Relaxed structures from a DFT study of randomly placed P atoms on Ir sites in Ir (Fm-3m); 5.8 per 100 lattice sites

They can include metastable forms, forms that only their symmetry keeps from distorting, and reference structures, such as a clean host or a free molecule. Many lattices were held, and may come from another functional. Learned potentials proposed many of the starting structures, and made any amorphous part.

A periodic cell (196 Ir and 12 P atoms), relaxed in PBEsol with the lattice free:
208
Lattice="3.8283 -9.5979 9.605 3.8261 -7.6419 -11.4887 13.4161 5.757 -0.0087" pbc="T T T"
Ir 5.728 -7.65 -9.575
Ir 7.65 -5.707 -9.58
Ir 11.485 -5.722 -9.585
Ir 17.216 -3.785 -9.582
Ir 15.315 -1.879 -9.572
Ir 13.389 -3.832 -9.541
P 7.242 -3.878 -7.827
Ir 5.756 -9.547 -7.655
Ir 5.757 -5.735 -7.66
Ir 9.55 -5.678 -7.675
Ir 17.246 -5.729 -7.669
Ir 11.467 -3.846 -7.672
Ir 15.318 -3.825 -7.672
Ir 13.394 -1.883 -7.651
Ir 9.547 -9.526 -7.635
Ir 3.81 -7.659 -7.638
Ir 7.674 -7.596 -7.627
Ir 11.461 -7.643 -7.644
Ir 13.404 -5.755 -7.635
Ir 15.312 0.021 -7.64
P 9.618 -2.023 -7.235
Ir 11.665 -9.948 -5.937
Ir 5.753 -7.651 -5.766
Ir 13.407 -7.664 -5.759
Ir 17.269 -7.611 -5.758
Ir 13.403 -3.815 -5.755
Ir 17.25 -3.812 -5.759
Ir 11.509 -1.9 -5.754
Ir 5.753 -11.462 -5.733
Ir 9.526 -11.509 -5.693
Ir 7.632 -9.54 -5.728
P 10.039 -8.085 -5.734
Ir 3.798 -5.734 -5.719
Ir 7.667 -5.724 -5.744
Ir 11.479 -5.723 -5.749
Ir 15.326 -5.724 -5.731
Ir 9.589 -3.856 -5.694
Ir 5.742 -3.817 -5.716
Ir 7.685 -1.919 -5.748
Ir 15.305 -1.89 -5.74
Ir 13.402 0.038 -5.735
Ir 13.386 -9.598 -3.856
Ir 9.567 -9.541 -3.875
Ir 11.475 -7.647 -3.898
Ir 15.328 -3.795 -3.851
Ir 9.573 -13.439 -3.79
Ir 7.642 -11.461 -3.805
Ir 11.451 -11.517 -3.773
Ir 15.412 -11.477 -3.789
Ir 17.262 -9.531 -3.846
Ir 3.91 -7.714 -3.824
Ir 15.301 -7.675 -3.833
Ir 19.157 -7.653 -3.839
Ir 7.658 -7.618 -3.841
Ir 5.747 -5.738 -3.835
Ir 9.568 -5.747 -3.812
Ir 13.417 -5.731 -3.836
Ir 17.236 -5.728 -3.832
Ir 3.792 -3.823 -3.824
Ir 7.644 -3.819 -3.822
Ir 11.499 -3.834 -3.816
Ir 5.733 -1.899 -3.798
Ir 9.57 -1.902 -3.811
Ir 13.427 -1.872 -3.814
P 15.641 -0.288 -3.815
Ir 7.62 -0.002 -3.815
Ir 11.5 0.03 -3.837
Ir 13.422 1.931 -3.834
P 5.7 -9.914 -3.698
Ir 15.35 -9.589 -1.951
Ir 9.539 -15.327 -1.884
Ir 7.614 -13.42 -1.906
Ir 11.467 -13.408 -1.868
Ir 15.338 -13.385 -1.889
Ir 5.743 -11.506 -1.884
Ir 9.555 -11.528 -1.869
Ir 13.411 -11.497 -1.89
Ir 11.477 -9.56 -1.93
Ir 19.134 -9.572 -1.924
Ir 7.672 -9.542 -1.924
Ir 17.215 -7.683 -1.889
Ir 5.757 -7.648 -1.901
Ir 9.571 -7.642 -1.925
Ir 13.411 -7.623 -1.945
Ir 11.518 -5.77 -1.922
Ir 3.833 -5.738 -1.915
Ir 7.644 -5.726 -1.9
Ir 15.325 -5.716 -1.931
Ir 1.923 -3.817 -1.897
Ir 5.734 -3.818 -1.905
Ir 9.566 -3.829 -1.912
Ir 13.399 -3.812 -1.911
Ir 17.258 -3.81 -1.911
Ir 3.837 -1.909 -1.907
P 7.991 -1.857 -1.923
Ir 11.505 -1.897 -1.926
Ir 15.345 -1.893 -1.925
Ir 5.715 0.039 -1.9
Ir 9.587 0.035 -1.922
Ir 13.401 0.027 -1.914
Ir 11.511 1.965 -1.921
Ir 13.395 3.851 -1.923
P 17.099 -11.621 -1.485
P 11.819 -11 -0.098
P 15.421 -7.349 -0.142
P 15.02 0.238 -0.07
Ir 7.621 -15.352 0.033
Ir 9.493 -13.436 0.007
Ir 7.66 -11.499 0.013
Ir 5.769 -9.577 0.013
Ir 9.583 -9.593 0.022
Ir 17.223 -9.6 0.009
Ir 13.564 -9.391 -0.006
Ir 3.839 -7.666 0.003
Ir 7.669 -7.668 0.001
Ir 11.496 -7.656 0.015
Ir 19.132 -7.693 0.046
Ir 13.419 -5.764 0.014
Ir 5.752 -5.747 0.034
Ir 9.592 -5.734 0.004
Ir 17.254 -5.737 0.016
Ir 3.827 -3.855 0.017
Ir 7.645 -3.809 0.017
Ir 11.49 -3.828 -0.005
Ir 15.324 -3.818 0.031
Ir 1.919 -1.908 0.009
Ir 5.73 -1.916 0.004
Ir 9.578 -1.919 -0.015
Ir 13.444 -1.904 -0.018
Ir 3.824 0.005 0.004
Ir 7.634 -0.01 -0.029
Ir 11.501 0.017 -0.004
Ir 9.576 1.939 -0.022
Ir 5.741 1.951 0.045
Ir 13.387 1.967 -0.003
Ir 11.404 3.931 -0.034
Ir 15.258 -11.456 0.067
Ir 13.042 -13.05 0.382
Ir 9.592 -11.553 1.945
Ir 5.751 -11.503 1.941
Ir 11.554 -9.689 1.853
Ir 7.668 -9.586 1.933
Ir 5.748 -7.684 1.932
Ir 9.584 -7.671 1.931
Ir 17.212 -7.683 1.932
Ir 3.843 -5.767 1.921
Ir 7.674 -5.773 1.909
Ir 15.312 -5.766 1.916
Ir 11.473 -5.742 1.949
Ir 1.932 -3.834 1.916
Ir 9.556 -3.797 1.932
Ir 13.409 -3.827 1.908
Ir 17.256 -3.829 1.918
Ir 3.836 -1.908 1.937
Ir 7.652 -1.881 1.897
Ir 11.519 -1.904 1.905
Ir 15.348 -1.917 1.922
Ir 5.731 0.033 1.916
Ir 9.601 0.03 1.861
Ir 13.444 0.006 1.883
Ir 11.491 1.942 1.905
Ir 7.635 -13.426 1.956
Ir 15.303 -9.59 1.96
Ir 13.374 -7.66 1.963
Ir 5.791 -3.834 1.955
Ir 9.63 -1.82 3.734
Ir 9.597 -9.592 3.833
Ir 3.827 -7.691 3.832
Ir 7.665 -7.679 3.837
Ir 15.317 -7.661 3.84
Ir 17.227 -5.762 3.833
Ir 5.74 -5.744 3.849
Ir 13.401 -5.742 3.84
Ir 3.833 -3.839 3.832
Ir 11.448 -3.808 3.837
Ir 15.322 -3.834 3.84
Ir 13.403 -1.901 3.819
Ir 11.508 0.032 3.824
Ir 15.348 -0.008 3.797
Ir 7.667 -11.504 3.86
Ir 5.736 -9.597 3.857
Ir 13.39 -9.556 3.87
Ir 11.472 -7.652 3.855
Ir 19.139 -7.648 3.859
Ir 9.496 -5.682 3.865
P 7.582 -4.147 3.934
Ir 13.416 -3.828 5.748
Ir 17.249 -3.839 5.748
Ir 11.503 -1.907 5.736
Ir 15.322 -1.916 5.722
Ir 5.74 -11.506 5.755
Ir 7.662 -9.572 5.774
Ir 5.724 -7.696 5.762
Ir 9.57 -7.655 5.758
Ir 13.409 -7.674 5.768
Ir 3.822 -5.772 5.758
Ir 7.609 -5.807 5.781
Ir 11.469 -5.74 5.752
Ir 15.313 -5.738 5.755
P 9.979 -3.803 5.969
Ir 13.404 -5.77 7.644
Ir 15.321 -3.816 7.649
Ir 5.731 -9.603 7.681
Ir 3.812 -7.679 7.673
Ir 7.646 -7.678 7.716
Ir 11.47 -7.686 7.687
Ir 9.553 -5.728 7.67
Ir 17.231 -3.839 9.585

A periodic cell (196 Ir and 12 P atoms), relaxed in PBEsol with the lattice free:
208
Lattice="3.8206 -9.6055 9.6185 3.8319 -7.6474 -11.5096 13.4157 5.7637 -0.0173" pbc="T T T"
Ir 5.735 -7.647 -9.581
Ir 7.654 -5.706 -9.584
Ir 11.474 -5.678 -9.617
Ir 13.387 -3.81 -9.574
Ir 17.213 -3.769 -9.605
Ir 15.3 -1.863 -9.6
P 7.228 -3.868 -7.86
Ir 5.757 -9.543 -7.663
Ir 5.759 -5.74 -7.661
Ir 9.555 -5.698 -7.654
Ir 13.398 -5.729 -7.669
Ir 17.248 -5.718 -7.696
Ir 11.461 -3.833 -7.685
Ir 15.316 -3.815 -7.703
Ir 13.385 -1.874 -7.665
Ir 15.307 0.029 -7.655
Ir 9.572 -9.545 -7.584
Ir 3.81 -7.656 -7.65
Ir 7.697 -7.619 -7.624
Ir 11.45 -7.595 -7.648
P 9.605 -2.003 -7.235
Ir 5.748 -11.463 -5.752
Ir 5.753 -7.653 -5.771
Ir 13.42 -7.613 -5.777
Ir 17.268 -7.599 -5.778
Ir 11.478 -5.712 -5.756
Ir 15.33 -5.707 -5.75
Ir 13.399 -3.806 -5.769
Ir 17.239 -3.812 -5.79
Ir 15.306 -1.894 -5.772
Ir 9.453 -11.544 -5.663
Ir 7.645 -9.537 -5.733
P 10.831 -8.834 -5.747
Ir 3.786 -5.727 -5.71
Ir 7.687 -5.746 -5.747
Ir 5.755 -3.82 -5.73
Ir 9.584 -3.847 -5.698
Ir 7.678 -1.905 -5.735
Ir 11.502 -1.896 -5.75
Ir 13.401 0.049 -5.747
Ir 13.341 -9.592 -3.899
Ir 9.538 -9.532 -3.875
Ir 17.251 -9.529 -3.868
Ir 15.295 -7.67 -3.851
Ir 7.669 -7.623 -3.867
Ir 11.47 -7.631 -3.916
Ir 19.144 -7.65 -3.855
Ir 15.324 -3.797 -3.862
Ir 9.547 -13.443 -3.78
Ir 15.335 -11.483 -3.838
Ir 7.604 -11.446 -3.799
Ir 3.904 -7.726 -3.837
Ir 9.569 -5.76 -3.827
Ir 5.737 -5.74 -3.844
Ir 13.409 -5.719 -3.844
Ir 17.248 -5.71 -3.85
Ir 3.803 -3.798 -3.839
Ir 7.639 -3.823 -3.833
Ir 11.493 -3.829 -3.82
Ir 5.737 -1.891 -3.799
Ir 9.554 -1.895 -3.8
Ir 13.448 -1.846 -3.817
P 15.555 -0.364 -3.832
Ir 7.62 0.014 -3.821
Ir 11.512 0.037 -3.837
Ir 13.416 1.947 -3.846
Ir 11.412 -11.54 -3.707
P 5.697 -9.881 -3.596
Ir 15.341 -9.618 -1.982
Ir 13.385 -7.634 -1.979
Ir 3.784 -5.744 -1.952
Ir 9.526 -15.337 -1.88
Ir 7.594 -13.426 -1.905
Ir 15.344 -13.364 -1.912
Ir 5.724 -11.532 -1.859
Ir 9.529 -11.529 -1.861
Ir 13.391 -11.505 -1.897
Ir 21.048 -11.477 -1.912
Ir 7.635 -9.553 -1.915
Ir 11.469 -9.571 -1.942
Ir 19.113 -9.576 -1.93
Ir 17.204 -7.688 -1.905
Ir 5.741 -7.649 -1.913
Ir 9.564 -7.647 -1.931
Ir 11.508 -5.757 -1.913
Ir 7.636 -5.725 -1.912
Ir 15.316 -5.726 -1.941
Ir 1.904 -3.778 -1.947
Ir 5.712 -3.828 -1.915
Ir 9.573 -3.831 -1.922
Ir 13.405 -3.814 -1.932
Ir 17.249 -3.816 -1.914
Ir 3.833 -1.895 -1.911
Ir 11.509 -1.884 -1.934
Ir 15.34 -1.92 -1.91
Ir 5.71 0.049 -1.903
Ir 9.587 0.044 -1.925
Ir 13.429 0.036 -1.89
Ir 11.511 1.971 -1.923
Ir 13.388 3.869 -1.934
Ir 11.452 -13.423 -1.849
P 7.968 -1.874 -1.834
P 17.078 -11.568 -1.499
P 15.424 -7.386 -0.17
P 11.803 -11.005 -0.105
P 15.122 0.371 -0.071
Ir 7.606 -15.356 0.035
Ir 9.476 -13.443 0.009
Ir 7.641 -11.507 0.031
Ir 5.752 -9.583 0.029
Ir 9.575 -9.596 0.025
Ir 17.185 -9.573 0.016
Ir 13.555 -9.385 -0.02
Ir 3.824 -7.67 0.005
Ir 7.657 -7.674 -0.014
Ir 11.488 -7.661 0.009
Ir 19.118 -7.696 0.049
Ir 5.728 -5.753 0.008
Ir 13.423 -5.778 0.006
Ir 9.587 -5.737 -0.011
Ir 17.229 -5.747 0.022
Ir 3.769 -3.879 -0.017
Ir 7.631 -3.787 -0.042
Ir 11.513 -3.819 -0.021
Ir 15.32 -3.825 0.024
Ir 1.918 -1.89 0.016
Ir 5.713 -1.897 -0.011
Ir 9.596 -1.905 -0.019
Ir 13.427 -1.914 -0.014
Ir 3.819 0.019 0.006
Ir 7.637 0.016 -0.046
Ir 11.5 0.025 0
Ir 5.737 1.955 0.048
Ir 9.571 1.962 -0.029
Ir 13.387 1.984 -0.01
Ir 11.412 3.938 -0.037
Ir 15.241 -11.453 0.064
Ir 13.033 -13.054 0.401
Ir 9.587 -11.556 1.949
Ir 11.558 -9.699 1.856
Ir 7.66 -9.582 1.939
Ir 5.745 -7.676 1.934
Ir 9.573 -7.667 1.932
Ir 17.208 -7.675 1.949
Ir 3.831 -5.765 1.918
Ir 7.655 -5.801 1.928
Ir 15.303 -5.766 1.924
Ir 11.479 -5.738 1.936
Ir 1.918 -3.813 1.94
Ir 5.717 -3.839 1.921
Ir 9.584 -3.81 1.905
Ir 13.421 -3.828 1.893
Ir 17.247 -3.824 1.914
Ir 3.829 -1.906 1.941
Ir 7.638 -1.866 1.904
Ir 11.522 -1.896 1.907
Ir 15.337 -1.911 1.918
Ir 5.739 0.044 1.925
Ir 13.448 0.012 1.866
Ir 9.577 0.05 1.87
Ir 11.483 1.959 1.895
Ir 7.625 -13.433 1.965
Ir 5.738 -11.506 1.953
Ir 15.284 -9.598 1.969
Ir 13.369 -7.665 1.96
P 7.66 -3.848 3.221
Ir 9.59 -9.597 3.837
Ir 3.822 -7.679 3.836
Ir 15.307 -7.658 3.844
Ir 17.22 -5.75 3.837
Ir 13.402 -5.745 3.839
Ir 11.493 -3.814 3.808
Ir 15.319 -3.822 3.844
Ir 13.407 -1.889 3.814
Ir 9.619 -1.792 3.753
Ir 15.334 0.002 3.794
Ir 11.501 0.055 3.82
Ir 7.661 -11.504 3.863
Ir 5.725 -9.59 3.863
Ir 13.382 -9.549 3.887
Ir 7.649 -7.665 3.864
Ir 11.466 -7.661 3.857
Ir 19.133 -7.647 3.862
Ir 5.72 -5.75 3.875
Ir 9.523 -5.735 3.87
Ir 3.827 -3.837 3.854
Ir 8.099 -3.179 5.332
Ir 11.496 -1.868 5.733
Ir 15.314 -1.907 5.727
Ir 5.732 -11.496 5.754
Ir 7.65 -9.574 5.781
Ir 5.714 -7.686 5.775
Ir 9.547 -7.657 5.769
Ir 13.416 -7.675 5.778
Ir 3.797 -5.78 5.771
Ir 7.592 -5.796 5.817
Ir 11.457 -5.781 5.763
Ir 15.305 -5.729 5.756
P 10.199 -3.831 5.776
Ir 13.417 -3.825 5.76
Ir 17.236 -3.83 5.756
Ir 5.716 -9.603 7.697
Ir 3.796 -7.684 7.697
Ir 7.622 -7.671 7.719
Ir 11.468 -7.675 7.687
Ir 9.538 -5.772 7.73
Ir 13.4 -5.758 7.656
Ir 15.299 -3.812 7.66

A periodic cell (196 Ir and 12 P atoms), relaxed in PBEsol with the lattice free:
208
Lattice="3.8059 -7.6595 -11.4779 -11.532 3.8525 -7.7054 7.6592 11.5177 -3.8292" pbc="T T T"
Ir -1.938 3.87 -21.03
Ir -0.048 5.773 -21.043
Ir -3.846 -0.025 -19.157
Ir 1.854 5.795 -19.165
Ir -7.701 -3.805 -19.142
Ir -5.764 -1.924 -19.11
Ir -1.98 1.947 -19.148
Ir -0.073 3.878 -19.128
Ir -1.972 5.782 -19.144
Ir -0.067 7.715 -19.137
P -0.116 9.828 -17.633
Ir -5.811 0.003 -17.266
Ir -3.873 1.874 -17.266
Ir 3.709 1.958 -17.298
Ir 5.666 3.834 -17.259
Ir -3.881 5.842 -17.262
Ir -1.977 11.529 -17.26
Ir -5.791 -3.826 -17.228
Ir -7.721 -1.887 -17.249
Ir -3.838 -1.913 -17.227
Ir -1.94 0.005 -17.24
Ir -0.042 1.922 -17.248
Ir 1.846 3.872 -17.242
Ir 3.792 5.746 -17.244
Ir -0.053 5.807 -17.24
Ir -1.962 7.701 -17.238
Ir 1.889 7.67 -17.22
P -1.844 3.549 -17.113
Ir -7.726 0.076 -15.39
Ir 3.868 0.053 -15.382
Ir -5.779 1.94 -15.387
Ir -3.863 3.861 -15.392
Ir 7.671 3.89 -15.43
Ir -3.867 -3.833 -15.325
P 0.142 -3.528 -15.271
Ir -5.818 -1.922 -15.313
Ir -1.941 -1.94 -15.322
Ir 1.886 -1.863 -15.33
Ir -3.89 -0.016 -15.337
Ir -0.057 0.013 -15.33
Ir -1.977 1.908 -15.315
Ir 1.878 1.927 -15.336
Ir -0.069 3.86 -15.348
Ir 3.77 3.866 -15.347
Ir -1.972 5.791 -15.345
Ir 1.855 5.768 -15.319
Ir 5.718 5.762 -15.345
Ir -3.9 7.699 -15.348
Ir -0.037 7.688 -15.326
Ir 3.79 7.676 -15.322
Ir -1.986 9.596 -15.336
Ir 1.884 9.584 -15.332
P 5.694 1.818 -14.728
Ir -0.053 -5.722 -13.456
Ir 3.865 -1.986 -13.48
Ir -2.001 3.85 -13.453
Ir 5.739 3.867 -13.469
Ir -1.966 -3.845 -13.417
Ir 1.853 -3.827 -13.438
Ir -3.897 -1.915 -13.416
Ir -0.048 -1.905 -13.401
Ir -5.797 -0.006 -13.423
Ir -1.956 -0.017 -13.393
Ir 1.935 0.011 -13.403
Ir -7.722 1.93 -13.429
Ir -3.888 1.925 -13.437
Ir -0.037 1.92 -13.42
Ir 3.78 1.945 -13.424
Ir 7.656 1.958 -13.419
Ir 1.877 3.838 -13.402
Ir -5.81 3.853 -13.442
Ir 9.546 3.856 -13.392
Ir -3.896 5.768 -13.442
Ir -0.053 5.759 -13.42
Ir 3.796 5.756 -13.411
Ir 7.612 5.79 -13.413
Ir -5.786 7.701 -13.432
Ir -1.975 7.696 -13.434
Ir 1.884 7.682 -13.423
Ir 5.697 7.685 -13.413
Ir -3.914 9.585 -13.43
Ir -0.042 9.592 -13.436
Ir 3.799 9.595 -13.402
Ir -1.983 11.52 -13.408
Ir 5.728 -0.058 -13.271
Ir -7.711 -0.078 -11.573
P 7.465 0.322 -11.578
Ir -7.818 3.943 -11.626
Ir 3.806 -3.911 -11.537
Ir -0.054 -3.833 -11.506
Ir 5.749 -2.119 -11.527
Ir -1.961 -1.91 -11.497
Ir 1.905 -1.928 -11.524
Ir -3.888 0.017 -11.504
Ir -0.027 0.016 -11.501
Ir -9.606 1.907 -11.48
Ir -1.972 1.924 -11.514
Ir 1.858 1.94 -11.482
Ir -5.861 1.957 -11.487
Ir 5.725 1.997 -11.493
Ir -3.905 3.837 -11.523
Ir -0.07 3.85 -11.526
Ir 3.78 3.877 -11.486
Ir 7.654 3.871 -11.485
Ir -1.969 5.745 -11.528
Ir -5.813 5.765 -11.529
Ir 1.872 5.75 -11.497
Ir 5.724 5.773 -11.483
Ir 9.523 5.768 -11.47
Ir -3.871 7.669 -11.507
Ir -0.046 7.676 -11.52
Ir 3.788 7.671 -11.488
Ir 7.639 7.692 -11.49
Ir -5.749 9.585 -11.505
Ir -1.961 9.594 -11.532
Ir 1.869 9.59 -11.507
Ir -3.871 11.528 -11.495
Ir -0.053 11.538 -11.515
Ir -1.951 13.458 -11.502
Ir 1.872 -5.712 -11.448
P 3.517 0.048 -11.313
P -7.719 1.57 -9.849
Ir 3.859 -1.821 -9.689
Ir 5.911 -0.021 -9.709
Ir 1.892 -3.797 -9.578
Ir -0.027 -1.92 -9.587
Ir -5.812 0.015 -9.592
Ir -1.96 -0.002 -9.597
Ir -3.906 1.931 -9.595
Ir -0.053 1.913 -9.592
Ir 3.833 1.863 -9.639
Ir -9.573 3.801 -9.601
Ir -5.802 3.842 -9.592
Ir -1.969 3.831 -9.595
Ir 1.873 3.828 -9.578
Ir 5.697 3.852 -9.569
Ir -7.685 5.723 -9.562
Ir -3.883 5.745 -9.604
Ir -0.077 5.75 -9.635
Ir 3.809 5.774 -9.567
Ir -5.777 7.653 -9.601
Ir -1.969 7.666 -9.607
Ir 1.861 7.663 -9.581
Ir 5.706 7.685 -9.561
Ir -7.657 9.576 -9.595
Ir -3.862 9.592 -9.582
Ir -0.063 9.589 -9.619
Ir 3.78 9.596 -9.574
Ir -1.956 11.515 -9.61
Ir 1.878 11.526 -9.606
Ir -0.038 13.446 -9.611
Ir 1.854 -0.003 -9.546
Ir 7.634 5.766 -9.543
Ir 1.815 9.605 -7.761
Ir -1.958 -1.93 -7.672
Ir -3.879 -0.021 -7.682
Ir -0.091 -0.004 -7.667
Ir 3.855 -0.006 -7.698
Ir -5.78 1.92 -7.673
Ir -1.965 1.908 -7.69
Ir 5.722 1.915 -7.69
Ir -7.68 3.833 -7.689
Ir -3.885 3.822 -7.678
Ir -0.044 3.819 -7.701
Ir 1.812 5.742 -7.711
Ir -5.778 5.751 -7.669
Ir -1.966 5.764 -7.702
Ir -3.853 7.676 -7.686
Ir -0.043 7.665 -7.698
Ir -1.961 9.608 -7.697
Ir -0.057 11.515 -7.703
Ir 1.884 13.414 -7.685
Ir 1.868 -1.863 -7.609
Ir 1.868 1.876 -7.613
Ir 3.788 3.865 -7.619
Ir 5.703 5.785 -7.623
Ir 7.632 7.685 -7.64
Ir 5.696 9.588 -7.622
Ir 3.811 11.51 -7.65
Ir 3.718 7.656 -7.547
P 3.555 5.768 -6.13
P 2.202 -0.012 -5.925
Ir -0.057 -1.937 -5.755
Ir -3.876 1.904 -5.791
Ir -0.077 1.924 -5.764
Ir 3.833 1.974 -5.755
Ir -1.985 3.843 -5.801
Ir -3.852 5.734 -5.769
Ir -0.032 5.794 -5.809
Ir -1.903 7.664 -5.77
Ir -1.924 -0.027 -5.745
Ir -5.768 3.808 -5.749
Ir 1.829 3.772 -5.739
Ir 5.75 7.668 -5.688
Ir 7.686 9.613 -5.745
P 4.306 9.891 -5.704
Ir 2.345 8.766 -5.359
Ir 2.092 5.964 -4.227
Ir 0.104 0.004 -3.954
Ir -1.991 1.957 -3.916
Ir -0.155 3.865 -3.928
Ir 3.833 3.827 -3.816
Ir 5.771 9.616 -3.837
Ir 3.972 7.624 -3.704
Ir 1.725 2.12 -3.456
P 1.953 4.384 -2.449
Ir -1.718 0.213 -1.983
P 0.254 1.806 -1.583

A periodic cell (196 Ir and 12 P atoms), relaxed in PBEsol with the lattice free:
208
Lattice="-0.0117 11.5132 -7.6752 0.0001 -7.6656 -11.4978 -15.3265 0.0108 -0.0071" pbc="T T T"
Ir -11.515 3.87 -19.153
Ir -7.665 3.847 -19.14
Ir -3.956 3.752 -19.051
Ir -11.494 1.947 -17.275
Ir -7.687 1.931 -17.254
Ir -0.042 1.943 -17.299
Ir -9.591 3.859 -17.253
Ir -1.975 3.873 -17.27
Ir -3.844 1.892 -17.216
Ir -13.403 3.832 -17.209
Ir -5.791 3.835 -17.188
P -5.747 5.848 -15.693
P -13.763 1.982 -15.464
P -9.785 -1.5 -15.376
Ir -13.409 -1.88 -15.334
Ir -5.856 -1.902 -15.291
Ir -7.718 0.026 -15.32
Ir -3.849 -0.012 -15.33
Ir -15.303 0.061 -15.341
Ir -11.542 0.109 -15.32
Ir -5.763 1.919 -15.322
Ir -1.924 1.913 -15.332
Ir -9.602 1.954 -15.313
Ir -11.505 3.847 -15.321
Ir -7.665 3.845 -15.295
Ir -3.868 3.833 -15.298
Ir -0.044 3.846 -15.325
Ir -13.407 5.769 -15.327
Ir -9.573 5.77 -15.343
Ir -1.973 5.768 -15.336
Ir -5.465 -4.022 -13.586
Ir -9.462 -3.607 -13.56
Ir -13.393 -3.8 -13.421
Ir -1.893 -3.791 -13.433
P -7.284 -2.452 -13.421
Ir -15.311 -1.883 -13.419
Ir -11.492 -1.887 -13.429
Ir -3.834 -1.896 -13.411
Ir -13.404 0.036 -13.41
Ir -9.591 0.039 -13.408
Ir -5.751 0.023 -13.429
Ir -1.915 0.01 -13.426
Ir -15.319 1.946 -13.422
Ir -7.674 1.916 -13.416
Ir -3.828 1.919 -13.414
Ir -11.477 1.984 -13.366
Ir -1.955 3.842 -13.407
Ir -13.388 3.874 -13.404
Ir -9.559 3.869 -13.399
Ir -3.87 5.741 -13.405
Ir -11.479 5.79 -13.422
Ir -7.646 5.8 -13.448
Ir -0.015 5.765 -13.436
Ir -13.424 7.693 -13.421
Ir -5.765 7.683 -13.397
Ir -1.941 7.658 -13.44
Ir -5.787 3.819 -13.349
P -9.592 -5.356 -11.921
Ir -5.81 -1.895 -11.584
Ir -0.015 -7.618 -11.503
Ir -5.718 -5.776 -11.514
Ir -13.387 -5.728 -11.498
P -1.562 -5.72 -11.493
Ir -7.689 -3.874 -11.49
Ir -3.819 -3.852 -11.51
Ir -15.318 -3.812 -11.487
Ir -11.457 -3.829 -11.511
Ir -13.401 -1.866 -11.492
Ir -9.586 -1.866 -11.496
Ir -1.929 -1.909 -11.492
Ir -11.499 0.024 -11.502
Ir -7.678 0.021 -11.508
Ir -3.82 -0.017 -11.488
Ir -0.016 -0.008 -11.502
Ir -13.427 1.933 -11.507
Ir -9.572 1.946 -11.493
Ir -5.705 1.855 -11.548
Ir -1.921 1.916 -11.492
P -11.836 3.783 -11.462
Ir -3.899 3.849 -11.463
Ir -0.022 3.845 -11.505
P -7.979 3.948 -11.454
Ir -13.431 5.777 -11.505
Ir -9.575 5.798 -11.519
Ir -5.789 5.769 -11.513
Ir -1.927 5.759 -11.494
Ir -11.526 7.703 -11.506
Ir -7.673 7.689 -11.516
Ir -3.852 7.654 -11.502
Ir -0.029 7.683 -11.511
Ir -7.565 2.124 -9.732
Ir -11.491 -5.754 -9.569
Ir -7.647 -5.768 -9.552
Ir -3.868 -5.756 -9.564
Ir -15.32 -5.74 -9.555
Ir -1.938 -3.866 -9.608
Ir -13.396 -3.805 -9.599
Ir -9.574 -3.845 -9.595
Ir -5.758 -3.807 -9.62
Ir -15.325 -1.907 -9.586
Ir -11.496 -1.899 -9.593
Ir -7.673 -1.906 -9.61
Ir -3.826 -1.926 -9.585
Ir -13.421 0.026 -9.577
Ir -5.76 0.005 -9.617
Ir -1.896 -0.021 -9.569
Ir -9.581 0.051 -9.581
Ir -3.814 1.889 -9.595
Ir -0.01 1.918 -9.581
Ir -11.494 1.952 -9.595
Ir -1.923 3.841 -9.587
Ir -13.433 3.86 -9.573
Ir -11.489 5.767 -9.618
Ir -7.679 5.78 -9.594
Ir -3.858 5.771 -9.57
Ir -0.034 5.77 -9.579
Ir -5.787 7.647 -9.582
Ir -13.429 7.679 -9.599
Ir -9.6 7.698 -9.583
Ir -1.93 7.679 -9.573
Ir -15.335 9.612 -9.587
Ir -11.509 9.611 -9.586
Ir -7.681 9.601 -9.585
Ir -3.867 9.581 -9.582
Ir -9.579 3.868 -9.548
P -5.52 3.654 -9.443
Ir -3.864 -3.851 -7.652
Ir -15.324 -3.826 -7.668
Ir -11.486 -3.823 -7.685
Ir -7.676 -3.827 -7.655
Ir -5.752 -1.958 -7.673
Ir -13.406 -1.909 -7.674
Ir -9.584 -1.914 -7.678
Ir -1.919 -1.919 -7.662
Ir -11.502 0.006 -7.657
Ir -7.663 0.042 -7.729
Ir -3.84 -0.013 -7.666
Ir -13.421 1.931 -7.669
Ir -9.583 1.932 -7.686
Ir -5.764 1.906 -7.7
Ir -1.92 1.91 -7.659
Ir -3.846 3.833 -7.67
Ir -0.02 3.841 -7.659
Ir -11.511 3.866 -7.661
Ir -7.682 3.861 -7.688
Ir -5.771 5.747 -7.661
Ir -13.431 5.773 -7.691
Ir -9.603 5.767 -7.656
Ir -1.938 5.76 -7.651
Ir -11.511 7.693 -7.673
Ir -7.684 7.68 -7.657
Ir -3.855 7.669 -7.653
Ir -0.011 7.696 -7.671
Ir -5.782 9.543 -7.665
Ir -13.411 9.608 -7.686
Ir -9.592 9.651 -7.68
Ir -1.972 9.664 -7.726
Ir -0.01 -0.002 -7.649
P -7.686 -1.669 -6.071
Ir -5.783 -0.086 -5.753
Ir -13.42 0.004 -5.751
Ir -9.572 -0.028 -5.752
Ir -11.513 1.939 -5.757
Ir -7.662 1.873 -5.779
Ir -3.867 1.909 -5.766
Ir -9.574 3.822 -5.767
Ir -5.783 3.812 -5.801
Ir -1.897 3.841 -5.777
Ir -13.406 3.863 -5.768
Ir -15.321 5.787 -5.768
Ir -13.41 7.707 -5.76
Ir -9.595 7.695 -5.771
Ir -1.933 7.667 -5.752
Ir -9.567 -3.795 -5.725
Ir -11.495 -1.909 -5.749
Ir -3.839 -1.923 -5.74
Ir -0.014 -1.917 -5.744
Ir -1.925 0.015 -5.742
Ir -0.003 1.922 -5.745
Ir -3.876 5.678 -5.691
Ir -11.474 5.774 -5.715
Ir -7.704 5.751 -5.716
Ir -5.769 7.655 -5.726
Ir -1.931 -1.941 -3.851
Ir -5.755 1.838 -3.922
Ir -13.415 1.938 -3.861
Ir -9.578 1.922 -3.853
Ir -1.973 2.02 -3.859
Ir -7.615 3.747 -3.915
Ir -15.317 3.863 -3.857
Ir -11.476 3.852 -3.855
Ir -1.92 5.772 -3.855
Ir -13.428 -1.894 -3.832
Ir -9.582 -1.911 -3.821
Ir -5.751 -1.945 -3.811
Ir -11.507 0.017 -3.837
Ir -7.671 -0.031 -3.836
Ir -3.841 0.035 -3.815
Ir -0.064 0.055 -3.773
P -3.595 3.98 -3.678
P -1.992 -0.322 -2.079
Ir -13.415 0.034 -1.919
Ir -9.577 0.02 -1.904
Ir -5.735 0 -1.912
Ir -11.474 1.935 -1.92
Ir -7.649 1.891 -1.914
Ir -15.289 1.982 -1.915
Ir -3.406 1.662 -1.628
